Relaxed crystal structures

Hg4SeS3 (Pmn21), relaxed in r2SCAN+rVV10:
{"group": "Pmn2_1", "cell": {"a": 8.417, "b": 7.297, "c": 6.884}, "sites": [["Hg", "2a", 0, 0.1611, 0], ["Hg", "2a", 0, 0.8212, 0.4847], ["Hg", "4b", 0.2442, 0.6625, 0.9818], ["Se", "2a", 0, 0.1648, 0.6124], ["S", "2a", 0, 0.8288, 0.1124], ["S", "4b", 0.2486, 0.3342, 0.1105]]}

Cd4Te3Se (Pmn21), relaxed in r2SCAN+rVV10:
{"group": "Pmn2_1", "cell": {"a": 9.061, "b": 7.84, "c": 7.428}, "sites": [["Cd", "2a", 0, 0.1714, 0.9804], ["Cd", "2a", 0, 0.8513, 0.5031], ["Cd", "4b", 0.2596, 0.6722, 0.0044], ["Se", "2a", 0, 0.1698, 0.6232], ["Te", "2a", 0, 0.8382, 0.1233], ["Te", "4b", 0.2514, 0.3312, 0.1245]]}
